Relaxed structures: Fm-3m NaI(100) on I-42m Cu2HgSiTe4(001)

2 cells of NaI(100) on 1 of Cu2HgSiTe4(001), with [010] along [100]; the film is strained by −4.1% and −4.1% in the plane and +2.0% along its normal. The learned potential PET-MAD placed the film on the substrate, for up to three pairs of terminations. DFT then relaxed up to 6 Å on each side of the interface, with the rest of the substrate held and the rest of the film rigid, and the same atoms of each slab alone.

The interface (8 Cu, 4 Hg, 12 I, 12 Na, 4 Si and 16 Te atoms), relaxed in r2SCAN+rVV10:
56
Lattice="6.1213 0 0 0 6.1213 0 0 0 53.76" pbc="T T F"
Cu 3.059 0.046 6.733
Te 4.968 1.529 6.761
Te 1.196 4.625 6.761
Hg 3.053 3.045 8.259
Si 6.12 6.12 8.424
Te 1.426 1.411 9.985
Te 4.687 4.707 9.977
Cu 3.061 0 11.33
Cu 0 3.061 11.33
Te 4.463 1.659 12.681
Te 1.659 4.463 12.681
Hg 0 0 14.278
Si 3.061 3.061 14.278
Te 1.659 1.659 15.876
Te 4.463 4.463 15.876
Cu 3.061 0 17.227
Cu 0 3.061 17.227
Te 4.719 1.402 18.577
Te 1.402 4.719 18.577
Si 0 0 20.175
Hg 3.061 3.061 20.175
Te 1.402 1.402 21.773
Te 4.719 4.719 21.773
Cu 3.061 0 23.123
Cu 0 3.061 23.123
Te 4.461 1.669 24.459
Te 1.648 4.463 24.461
Hg 6.109 0.007 26.053
Si 3.046 3.063 26.063
Te 1.816 1.502 27.643
Te 4.376 4.545 27.628
Cu 5.95 2.778 28.375
I 4.838 1.621 30.647
I 1.576 4.704 30.787
Na 1.785 1.647 30.882
Na 4.624 4.684 30.876
Na 4.772 1.657 34.011
Na 1.642 4.713 33.992
I 4.707 4.717 34.049
I 1.705 1.652 34.052
Na 1.678 1.656 37.289
I 4.739 1.656 37.289
I 1.678 4.717 37.289
Na 4.739 4.717 37.289
I 1.678 1.656 40.544
Na 4.739 1.656 40.544
Na 1.678 4.717 40.544
I 4.739 4.717 40.544
I 4.744 1.659 43.746
I 1.683 4.719 43.746
Na 1.683 1.659 43.827
Na 4.744 4.72 43.827
Na 4.749 1.664 46.87
Na 1.688 4.724 46.87
I 1.689 1.663 47.103
I 4.75 4.724 47.103

The strained slab of Fm-3m NaI(100) alone (12 I and 12 Na atoms), relaxed in r2SCAN+rVV10:
24
Lattice="6.1213 0 0 0 6.1213 0 0 0 30.24" pbc="T T F"
I 4.749 1.666 6.931
I 1.688 4.727 6.952
Na 1.687 1.667 7.165
Na 4.748 4.725 7.163
Na 4.746 1.672 10.183
Na 1.686 4.724 10.202
I 1.68 1.666 10.291
I 4.745 4.728 10.29
Na 1.675 1.665 13.495
I 4.735 1.665 13.495
I 1.675 4.725 13.495
Na 4.735 4.725 13.495
I 1.675 1.665 16.75
Na 4.735 1.665 16.75
Na 1.675 4.725 16.75
I 4.735 4.725 16.75
Na 1.679 1.667 20.033
I 4.74 1.667 19.953
I 1.679 4.727 19.953
Na 4.74 4.728 20.033
Na 4.745 1.672 23.076
Na 1.685 4.733 23.076
I 1.685 1.671 23.309
I 4.746 4.732 23.309
